Relaxed structures from a DFT study of a free-standing 1.77 nm thick (10-10) film of WC (P-6m2); 14 atomic layers, unlike faces with the top one C-terminated

They can include metastable forms, forms that only their symmetry keeps from distorting, and reference structures, such as a clean host or a free molecule. Many lattices were held, and may come from another functional.

A film (7 C and 7 W atoms), relaxed in PBEsol:
14
Lattice="2.8405 0 0 0 2.9164 0 0 0 31" pbc="T T F"
W 0 0 7.629
C 1.42 1.458 8.401
W 0 1.458 10.081
C 1.42 0 10.917
W 0 0 12.588
C 1.42 1.458 13.422
W 0 1.458 15.096
C 1.42 0 15.929
W 0 0 17.604
C 1.42 1.458 18.435
W 0 1.458 20.109
C 1.42 0 20.929
W 0 0 22.633
C 1.42 1.458 23.229

A film (7 C and 7 W atoms, net moment 0.3 μB), relaxed in r2SCAN:
14
Lattice="2.8405 0 0 0 2.9164 0 0 0 31" pbc="T T F"
W 0 0 7.568
C 1.42 1.458 8.345
W 0 1.458 10.037
C 1.42 0 10.882
W 0 0 12.565
C 1.42 1.458 13.406
W 0 1.458 15.089
C 1.42 0 15.931
W 0 0 17.616
C 1.42 1.458 18.456
W 0 1.458 20.142
C 1.42 0 20.975
W 0 0 22.683
C 1.42 1.458 23.304
